Relaxed structures: P-6m2 NbN(10-10) on Fm-3m HfN(100)

5 cells of NbN(10-10) on 4 of HfN(100), with [2-423] along [011]; the film is strained by −0.6% and −3.2% in the plane and +1.1% along its normal. The learned potential PET-MAD placed the film on the substrate, for up to three pairs of terminations. DFT then relaxed up to 6 Å on each side of the interface, with the rest of the substrate held and the rest of the film rigid, and the same atoms of each slab alone.

The interface (24 Hf, 49 N and 25 Nb atoms), relaxed in r2SCAN+rVV10:
98
Lattice="6.3839 0 0 0 6.3839 0 0 0 38.4" pbc="T T F"
N 0.007 0 6.785
N 3.199 0 6.785
N 0.007 3.192 6.785
N 3.199 3.192 6.785
Hf 1.601 1.596 6.986
Hf 4.793 1.596 6.986
Hf 1.601 4.788 6.986
Hf 4.793 4.788 6.986
N 1.6 1.595 9.124
N 4.792 1.595 9.124
Hf 0.002 3.191 9.146
Hf 3.194 3.191 9.146
N 1.6 4.787 9.124
N 4.792 4.787 9.124
Hf 0.002 6.383 9.146
Hf 3.194 6.383 9.146
N 0 0 11.398
N 3.192 0 11.398
Hf 1.596 1.596 11.398
Hf 4.788 1.596 11.398
N 0 3.192 11.398
N 3.192 3.192 11.398
Hf 1.596 4.788 11.398
Hf 4.788 4.788 11.398
N 1.599 1.597 13.632
N 4.786 1.598 13.632
N 1.597 4.792 13.624
N 4.787 4.786 13.624
Hf 0.002 0.008 13.675
Hf 3.197 0.007 13.669
Hf 3.187 3.187 13.669
Hf 6.383 3.187 13.672
Hf 1.595 1.588 15.917
Hf 4.791 1.609 15.919
Hf 1.587 4.775 15.916
Hf 4.797 4.804 15.918
N 0.006 0.007 16.029
N 3.199 0.005 15.988
N 3.186 3.191 15.986
N 6.379 3.19 16.024
N 1.581 4.768 18.034
N 4.798 4.811 18.034
N 1.631 1.577 18.082
N 4.761 1.621 18.082
Hf 0.169 0.031 18.441
Hf 3.075 3.217 18.386
Hf 3.309 6.362 18.395
Hf 6.217 3.174 18.461
N 0.019 1.603 20.416
N 3.803 0.299 20.479
N 2.627 2.902 20.479
N 5.191 4.065 20.532
N 1.25 5.522 20.536
Nb 1.915 0.967 21.289
Nb 4.515 2.236 21.287
Nb 0.697 3.535 21.321
Nb 3.216 4.794 21.296
Nb 5.738 6.05 21.32
N 5.128 0.965 23.001
N 1.304 2.237 23.003
N 3.862 3.509 23.008
N 0.025 4.793 23.026
N 2.571 6.077 23.008
Nb 0.662 0.326 23.881
Nb 3.216 1.602 23.878
Nb 5.771 2.877 23.881
Nb 1.943 4.157 23.884
Nb 4.49 5.43 23.883
N 3.856 0.325 25.596
N 0.026 1.602 25.596
N 2.579 2.879 25.596
N 5.133 4.155 25.596
N 1.302 5.432 25.596
Nb 1.938 0.963 26.466
Nb 4.491 2.24 26.466
Nb 0.661 3.517 26.466
Nb 3.214 4.793 26.466
Nb 5.768 6.07 26.466
N 5.128 0.962 28.179
N 1.298 2.239 28.179
N 3.851 3.516 28.179
N 0.021 4.792 28.179
N 2.575 6.069 28.179
Nb 0.659 0.323 29.055
Nb 3.213 1.6 29.055
Nb 5.767 2.877 29.055
Nb 1.936 4.154 29.055
Nb 4.49 5.431 29.055
N 3.851 0.324 30.737
N 0.021 1.601 30.737
N 2.575 2.877 30.737
N 5.128 4.154 30.737
N 1.298 5.431 30.737
Nb 1.938 0.965 31.632
Nb 4.491 2.242 31.632
Nb 0.661 3.519 31.632
Nb 3.214 4.795 31.632
Nb 5.768 6.072 31.632

The strained slab of P-6m2 NbN(10-10) alone (25 N and 25 Nb atoms), relaxed in r2SCAN+rVV10:
50
Lattice="6.3839 0 0 0 6.3839 0 0 0 25.6" pbc="T T F"
N 3.857 0.332 7.295
N 0.027 1.609 7.295
N 2.58 2.886 7.295
N 5.134 4.162 7.295
N 1.303 5.439 7.295
Nb 1.942 0.973 7.925
Nb 4.495 2.25 7.925
Nb 0.665 3.526 7.925
Nb 3.218 4.803 7.925
Nb 5.772 6.08 7.925
N 5.137 0.97 9.691
N 1.306 2.247 9.692
N 3.86 3.524 9.692
N 0.029 4.801 9.691
N 2.583 6.077 9.692
Nb 0.668 0.332 10.553
Nb 3.222 1.609 10.553
Nb 5.775 2.885 10.553
Nb 1.945 4.162 10.553
Nb 4.498 5.439 10.553
N 3.861 0.334 12.269
N 0.031 1.611 12.269
N 2.584 2.887 12.269
N 5.138 4.164 12.269
N 1.307 5.441 12.269
Nb 1.943 0.972 13.139
Nb 4.496 2.248 13.139
Nb 0.666 3.525 13.139
Nb 3.219 4.802 13.139
Nb 5.773 6.079 13.139
N 5.133 0.971 14.852
N 1.303 2.248 14.852
N 3.856 3.524 14.852
N 0.026 4.801 14.852
N 2.58 6.078 14.852
Nb 0.664 0.332 15.728
Nb 3.218 1.609 15.728
Nb 5.772 2.886 15.728
Nb 1.941 4.163 15.728
Nb 4.495 5.439 15.728
N 3.856 0.333 17.41
N 0.026 1.61 17.41
N 2.58 2.886 17.41
N 5.133 4.163 17.41
N 1.303 5.44 17.41
Nb 1.943 0.974 18.305
Nb 4.496 2.251 18.305
Nb 0.666 3.527 18.305
Nb 3.219 4.804 18.305
Nb 5.773 6.081 18.305
